Relaxed structures from a DFT study of CF3COOH adsorbed on 4H-SiC(0001), with one OH on each top Si atom

They can include metastable forms and reference structures, such as a clean host or a free molecule. Learned potentials proposed many of the starting structures, and made any amorphous part.

A slab (C50F3H25O14Si48), relaxed in r2SCAN+rVV10 with the first 36 atoms held:
140
Lattice="10.6518 0 0 -5.3259 9.2248 0 0 0 32" pbc="T T F"
H 0 0 5
H 5.326 0 5
H 2.663 1.538 5
H 7.989 1.538 5
H 0 3.075 5
H 5.326 3.075 5
H -2.663 4.613 5
H 2.663 4.613 5
H 0 6.15 5
H 5.326 6.15 5
H -2.663 7.688 5
H 2.663 7.688 5
C 0 0 6.098
C 5.326 0 6.098
C 2.663 1.537 6.098
C 7.989 1.537 6.098
C 0 3.075 6.098
C 5.326 3.075 6.098
C -2.663 4.612 6.098
C 2.663 4.612 6.098
C 0 6.15 6.098
C 5.326 6.15 6.098
C -2.663 7.687 6.098
C 2.663 7.687 6.098
Si 3.551 0 6.729
Si 8.877 0 6.729
Si 0.888 1.537 6.729
Si 6.213 1.537 6.729
Si -1.775 3.075 6.729
Si 3.551 3.075 6.729
Si 0.888 4.612 6.729
Si 6.213 4.612 6.729
Si -1.775 6.15 6.729
Si 3.551 6.15 6.729
Si -4.438 7.687 6.729
Si 0.888 7.687 6.729
C 3.551 0.001 8.617
C 8.877 0.001 8.616
C 0.887 1.538 8.618
C 6.214 1.535 8.617
C -1.775 3.076 8.618
C 3.551 3.076 8.616
C 0.888 4.611 8.617
C 6.215 4.611 8.617
C -1.775 6.151 8.617
C 3.551 6.151 8.616
C -4.438 7.687 8.617
C 0.887 7.685 8.617
Si 2.663 1.539 9.246
Si 7.989 1.538 9.245
Si 0 3.075 9.249
Si 5.326 3.073 9.245
Si -2.661 4.614 9.248
Si 2.664 4.613 9.245
Si -0.001 6.147 9.248
Si 5.327 6.148 9.245
Si -2.662 7.689 9.246
Si 2.663 7.689 9.244
Si -5.325 9.224 9.246
Si 0 9.222 9.246
C 2.663 1.542 11.129
C 7.99 1.54 11.128
C -0.001 3.074 11.135
C 5.327 3.07 11.126
C -2.661 4.616 11.133
C 2.664 4.615 11.126
C 0 6.144 11.133
C 5.327 6.146 11.127
C -2.662 7.692 11.13
C 2.664 7.691 11.126
C -5.325 9.222 11.128
C 0 9.219 11.129
Si 1.776 0.007 11.764
Si 7.101 0.004 11.762
Si 4.438 1.531 11.762
Si 9.765 1.532 11.764
Si 1.776 3.082 11.765
Si 7.101 3.079 11.761
Si -0.887 4.608 11.778
Si 4.439 4.606 11.76
Si -3.55 6.157 11.761
Si 1.778 6.155 11.761
Si -0.886 7.681 11.768
Si 4.439 7.682 11.76
C 4.446 4.595 13.65
C 1.784 6.164 13.643
C 1.781 0.017 13.657
C 7.105 0.012 13.653
C 4.443 1.521 13.651
C 9.77 1.522 13.655
C 1.781 3.094 13.656
C 7.105 3.086 13.651
C -0.885 4.599 13.688
C -3.545 6.168 13.652
C -0.882 7.671 13.661
C 4.445 7.672 13.651
Si 7.999 1.55 14.258
Si 2.676 1.558 14.265
Si 0.015 3.051 14.275
Si 5.335 3.054 14.264
Si -2.666 4.628 14.257
Si 2.678 4.634 14.263
Si 0.022 6.14 14.282
Si 5.335 6.132 14.253
Si -2.65 7.709 14.266
Si 2.676 7.702 14.261
Si -5.314 9.205 14.264
Si 0.012 9.209 14.266
O 2.79 1.631 15.912
O 8.119 1.617 15.902
O 0.121 2.96 15.924
O 5.429 2.983 15.911
O -2.708 4.724 15.923
O 2.79 4.711 15.909
O 0.255 6.119 15.903
O 5.456 6.056 15.905
O -2.542 7.775 15.913
O 2.81 7.769 15.905
O -5.215 9.139 15.913
O 0.124 9.159 15.913
H 7.138 5.194 16.219
H 2.004 2.008 16.337
H -0.587 2.443 16.338
H 4.626 2.623 16.32
H 2.009 5.121 16.317
H 4.662 5.69 16.328
H -3.332 8.138 16.341
H -0.681 8.838 16.348
H 4.638 8.776 16.328
H 7.292 1.831 16.358
H 1.991 8.028 16.352
H -0.43 5.945 16.571
H -2.182 3.956 17.209
O -1.848 3.502 18.048
O -0.654 5.397 18.343
C -0.978 4.276 18.647
F 0.44 2.538 19.366
C -0.329 3.537 19.839
F 0.437 4.355 20.549
F -1.252 3.003 20.645

A slab (C50F3H25O14Si48), relaxed in r2SCAN+rVV10 with the first 36 atoms held:
140
Lattice="10.6518 0 0 -5.3259 9.2248 0 0 0 32" pbc="T T F"
H 0 0 5
H 5.326 0 5
H 2.663 1.538 5
H 7.989 1.538 5
H 0 3.075 5
H 5.326 3.075 5
H -2.663 4.613 5
H 2.663 4.613 5
H 0 6.15 5
H 5.326 6.15 5
H -2.663 7.688 5
H 2.663 7.688 5
C 0 0 6.098
C 5.326 0 6.098
C 2.663 1.537 6.098
C 7.989 1.537 6.098
C 0 3.075 6.098
C 5.326 3.075 6.098
C -2.663 4.612 6.098
C 2.663 4.612 6.098
C 0 6.15 6.098
C 5.326 6.15 6.098
C -2.663 7.687 6.098
C 2.663 7.687 6.098
Si 3.551 0 6.729
Si 8.877 0 6.729
Si 0.888 1.537 6.729
Si 6.213 1.537 6.729
Si -1.775 3.075 6.729
Si 3.551 3.075 6.729
Si 0.888 4.612 6.729
Si 6.213 4.612 6.729
Si -1.775 6.15 6.729
Si 3.551 6.15 6.729
Si -4.438 7.687 6.729
Si 0.888 7.687 6.729
C 3.551 0.001 8.616
C 8.876 0.001 8.617
C 0.888 1.535 8.617
C 6.213 1.538 8.618
C -1.775 3.076 8.616
C 3.551 3.076 8.618
C 0.889 4.611 8.617
C 6.213 4.611 8.617
C -1.775 6.151 8.616
C 3.551 6.151 8.617
C 0.888 7.687 8.617
C 6.213 7.685 8.617
Si 2.663 1.538 9.246
Si 7.989 1.539 9.246
Si 0 3.073 9.245
Si 5.325 3.075 9.249
Si -2.663 4.613 9.245
Si 2.664 4.614 9.248
Si 0 6.148 9.245
Si 5.325 6.147 9.248
Si -2.663 7.689 9.244
Si 2.663 7.689 9.246
Si 0 9.224 9.246
Si 5.326 9.222 9.246
C 2.663 1.54 11.128
C 7.988 1.542 11.129
C 0 3.07 11.126
C 5.325 3.074 11.135
C -2.662 4.615 11.126
C 2.665 4.617 11.134
C 0.001 6.146 11.127
C 5.325 6.144 11.134
C -2.662 7.691 11.126
C 2.664 7.692 11.13
C 0.001 9.222 11.129
C 5.325 9.219 11.129
Si 1.774 0.004 11.762
Si 7.102 0.007 11.765
Si 4.439 1.532 11.765
Si 9.764 1.531 11.762
Si 1.774 3.079 11.761
Si 7.102 3.082 11.766
Si -0.887 4.606 11.76
Si 4.438 4.608 11.778
Si -3.548 6.155 11.761
Si 1.776 6.158 11.761
Si -0.887 7.682 11.76
Si 4.439 7.681 11.768
C -3.542 6.164 13.643
C 1.779 0.012 13.652
C 7.106 0.018 13.657
C 4.444 1.522 13.655
C 9.768 1.521 13.651
C 1.779 3.086 13.651
C 7.106 3.094 13.657
C -0.881 4.596 13.65
C 4.44 4.599 13.688
C 1.78 6.168 13.652
C -0.882 7.672 13.651
C 4.444 7.671 13.661
Si 2.673 1.55 14.257
Si 8.001 1.559 14.266
Si 0.009 3.054 14.265
Si 5.339 3.051 14.275
Si -2.649 4.634 14.263
Si 2.659 4.628 14.257
Si 0.008 6.132 14.253
Si 5.348 6.14 14.282
Si -2.651 7.702 14.261
Si 2.676 7.709 14.266
Si -5.315 9.209 14.267
Si 0.011 9.206 14.265
O 2.793 1.615 15.901
O 8.116 1.631 15.913
O 0.103 2.984 15.911
O 5.442 2.961 15.924
O -2.537 4.712 15.909
O 2.617 4.725 15.923
O 0.129 6.056 15.905
O 5.582 6.12 15.903
O -2.517 7.769 15.905
O 2.783 7.775 15.913
O 0.11 9.139 15.913
O -5.202 9.159 15.913
H 1.811 5.197 16.218
H 7.33 2.006 16.339
H 4.735 2.44 16.336
H -0.701 2.625 16.321
H 7.335 5.125 16.316
H -0.664 5.69 16.329
H 1.993 8.139 16.34
H -0.689 8.777 16.328
H 4.645 8.837 16.348
H 1.966 1.828 16.359
H -3.337 8.029 16.352
H 4.901 5.934 16.573
H 3.135 3.952 17.206
O 3.464 3.493 18.044
O 4.688 5.369 18.333
C 4.351 4.251 18.636
F 5.744 2.483 19.33
C 5.003 3.497 19.816
F 5.798 4.299 20.514
F 4.083 2.982 20.637

A slab (C50F3H25O14Si48), relaxed in r2SCAN+rVV10 with the first 36 atoms held:
140
Lattice="10.6518 0 0 -5.3259 9.2248 0 0 0 32" pbc="T T F"
H 0 0 5
H 5.326 0 5
H 2.663 1.538 5
H 7.989 1.538 5
H 0 3.075 5
H 5.326 3.075 5
H -2.663 4.613 5
H 2.663 4.613 5
H 0 6.15 5
H 5.326 6.15 5
H -2.663 7.688 5
H 2.663 7.688 5
C 0 0 6.098
C 5.326 0 6.098
C 2.663 1.537 6.098
C 7.989 1.537 6.098
C 0 3.075 6.098
C 5.326 3.075 6.098
C -2.663 4.612 6.098
C 2.663 4.612 6.098
C 0 6.15 6.098
C 5.326 6.15 6.098
C -2.663 7.687 6.098
C 2.663 7.687 6.098
Si 3.551 0 6.729
Si 8.877 0 6.729
Si 0.888 1.537 6.729
Si 6.213 1.537 6.729
Si -1.775 3.075 6.729
Si 3.551 3.075 6.729
Si 0.888 4.612 6.729
Si 6.213 4.612 6.729
Si -1.775 6.15 6.729
Si 3.551 6.15 6.729
Si -4.438 7.687 6.729
Si 0.888 7.687 6.729
C 3.551 0.002 8.616
C 8.877 0.001 8.617
C 0.888 1.537 8.617
C 6.214 1.536 8.617
C -1.775 3.076 8.617
C 3.551 3.076 8.617
C 0.888 4.612 8.617
C 6.214 4.611 8.617
C -1.775 6.15 8.618
C 3.551 6.151 8.616
C -4.438 7.686 8.616
C 0.887 7.686 8.617
Si 2.663 1.539 9.246
Si 7.989 1.539 9.246
Si 0 3.075 9.247
Si 5.327 3.074 9.247
Si -2.662 4.613 9.247
Si 2.664 4.614 9.246
Si 0 6.148 9.248
Si 5.326 6.148 9.246
Si -2.662 7.689 9.245
Si 2.663 7.688 9.245
Si -5.325 9.223 9.245
Si 0 9.223 9.246
C 2.663 1.542 11.129
C 7.989 1.542 11.13
C 0.001 3.073 11.131
C 5.327 3.071 11.132
C -2.662 4.615 11.132
C 2.664 4.617 11.129
C 0 6.145 11.133
C 5.327 6.146 11.128
C -2.661 7.692 11.128
C 2.663 7.691 11.127
C 0 9.221 11.128
C 5.327 9.221 11.127
Si 1.776 0.006 11.763
Si 7.101 0.004 11.761
Si -0.885 1.532 11.761
Si 4.439 1.532 11.764
Si 1.776 3.082 11.766
Si 7.102 3.08 11.769
Si -0.889 4.606 11.771
Si 4.439 4.607 11.765
Si -3.548 6.156 11.761
Si 1.776 6.155 11.765
Si -0.887 7.682 11.765
Si 4.438 7.683 11.761
C -0.879 1.522 13.648
C -3.543 6.167 13.648
C 1.781 0.016 13.655
C 7.106 0.012 13.651
C 4.443 1.522 13.653
C 1.781 3.092 13.657
C 7.107 3.088 13.668
C -0.886 4.596 13.673
C 4.444 4.598 13.656
C 1.781 6.163 13.655
C -0.881 7.673 13.658
C 4.442 7.673 13.65
Si 8.005 1.545 14.256
Si 2.675 1.556 14.265
Si 0.013 3.051 14.27
Si 5.333 3.057 14.273
Si -2.66 4.633 14.268
Si 2.676 4.631 14.271
Si 0.015 6.135 14.268
Si 5.336 6.135 14.255
Si -2.65 7.708 14.263
Si 2.676 7.702 14.264
Si -5.314 9.206 14.263
Si 0.014 9.21 14.264
O 2.793 1.622 15.912
O 8.165 1.58 15.897
O 0.101 2.964 15.92
O 5.411 2.991 15.917
O 2.779 4.691 15.915
O -2.636 4.751 15.939
O 0.141 6.077 15.916
O 5.5 6.101 15.892
O -2.538 7.766 15.91
O 2.789 7.762 15.91
O -5.21 9.143 15.91
O 0.144 9.155 15.911
H 2.006 1.986 16.343
H -0.617 2.442 16.311
H 4.609 2.624 16.324
H 1.994 5.063 16.343
H 7.261 5.289 16.26
H -3.342 8.091 16.344
H 1.978 8.069 16.343
H 4.65 8.774 16.331
H 7.357 1.71 16.413
H 4.776 5.722 16.408
H -0.67 5.807 16.368
H -0.665 8.87 16.361
H 7.902 3.71 17.315
O 7.557 3.163 18.071
O 6.196 4.935 18.407
C 6.529 3.799 18.605
F 5.06 1.96 18.76
C 5.732 2.848 19.524
F 6.533 2.161 20.343
F 4.85 3.52 20.252

A slab (C50F3H25O14Si48), relaxed in r2SCAN+rVV10 with the first 36 atoms held:
140
Lattice="10.6518 0 0 -5.3259 9.2248 0 0 0 32" pbc="T T F"
H 0 0 5
H 5.326 0 5
H 2.663 1.538 5
H 7.989 1.538 5
H 0 3.075 5
H 5.326 3.075 5
H -2.663 4.613 5
H 2.663 4.613 5
H 0 6.15 5
H 5.326 6.15 5
H -2.663 7.688 5
H 2.663 7.688 5
C 0 0 6.098
C 5.326 0 6.098
C 2.663 1.537 6.098
C 7.989 1.537 6.098
C 0 3.075 6.098
C 5.326 3.075 6.098
C -2.663 4.612 6.098
C 2.663 4.612 6.098
C 0 6.15 6.098
C 5.326 6.15 6.098
C -2.663 7.687 6.098
C 2.663 7.687 6.098
Si 3.551 0 6.729
Si 8.877 0 6.729
Si 0.888 1.537 6.729
Si 6.213 1.537 6.729
Si -1.775 3.075 6.729
Si 3.551 3.075 6.729
Si 0.888 4.612 6.729
Si 6.213 4.612 6.729
Si -1.775 6.15 6.729
Si 3.551 6.15 6.729
Si -4.438 7.687 6.729
Si 0.888 7.687 6.729
C 3.551 0.001 8.617
C 8.877 0.001 8.616
C 0.887 1.538 8.618
C 6.214 1.535 8.617
C -1.775 3.076 8.618
C 3.551 3.076 8.616
C 0.888 4.611 8.617
C 6.215 4.611 8.617
C -1.775 6.151 8.617
C 3.551 6.151 8.616
C -4.438 7.687 8.617
C 0.887 7.685 8.617
Si 2.663 1.539 9.246
Si 7.989 1.538 9.245
Si -0.001 3.075 9.249
Si 5.326 3.073 9.245
Si -2.661 4.614 9.248
Si 2.663 4.613 9.245
Si -0.001 6.147 9.248
Si 5.326 6.148 9.245
Si -2.662 7.689 9.246
Si 2.663 7.689 9.244
Si -5.325 9.224 9.246
Si 0 9.222 9.246
C 2.662 1.542 11.129
C 7.99 1.54 11.128
C -0.001 3.074 11.135
C 5.326 3.07 11.127
C -2.661 4.617 11.134
C 2.664 4.615 11.126
C -0.001 6.144 11.134
C 5.327 6.146 11.127
C -2.662 7.692 11.13
C 2.664 7.691 11.126
C -5.325 9.222 11.129
C -0.001 9.219 11.129
Si 1.776 0.007 11.765
Si 7.1 0.004 11.762
Si 4.438 1.531 11.762
Si 9.765 1.532 11.765
Si 1.776 3.082 11.766
Si 7.1 3.079 11.761
Si -0.888 4.608 11.778
Si 4.439 4.606 11.76
Si -3.55 6.157 11.761
Si 1.778 6.155 11.761
Si -0.887 7.681 11.768
Si 4.439 7.682 11.76
C 1.784 6.164 13.643
C 1.78 0.017 13.657
C 7.105 0.012 13.652
C 4.442 1.521 13.651
C 9.77 1.522 13.655
C 1.78 3.094 13.657
C 7.105 3.086 13.651
C -0.886 4.599 13.688
C 4.445 4.596 13.65
C -3.546 6.168 13.652
C -0.882 7.671 13.661
C 4.444 7.672 13.651
Si 7.999 1.55 14.257
Si 2.675 1.558 14.266
Si 0.014 3.051 14.276
Si 5.335 3.054 14.265
Si -2.666 4.628 14.257
Si 2.677 4.634 14.263
Si 0.022 6.14 14.282
Si 5.335 6.132 14.253
Si -2.65 7.709 14.266
Si 2.676 7.702 14.261
Si -5.314 9.206 14.265
Si 0.011 9.209 14.267
O 2.79 1.631 15.913
O 8.12 1.615 15.901
O 0.116 2.96 15.924
O 5.429 2.984 15.911
O -2.708 4.725 15.923
O 2.79 4.712 15.909
O 0.256 6.12 15.903
O 5.455 6.056 15.905
O -2.543 7.774 15.913
O 2.809 7.769 15.905
O -5.215 9.139 15.913
O 0.124 9.159 15.913
H 7.138 5.196 16.219
H 2.004 2.006 16.339
H -0.591 2.44 16.336
H 4.626 2.625 16.321
H 2.01 5.125 16.317
H 4.662 5.689 16.329
H -3.333 8.138 16.341
H -0.68 8.837 16.348
H 4.637 8.778 16.328
H 7.292 1.827 16.359
H 1.989 8.028 16.352
H -0.424 5.932 16.573
H -2.191 3.952 17.205
O -1.863 3.492 18.044
O -0.637 5.367 18.333
C -0.977 4.25 18.638
F 0.396 2.473 19.351
C -0.334 3.5 19.825
F 0.469 4.299 20.517
F -1.262 3.004 20.65
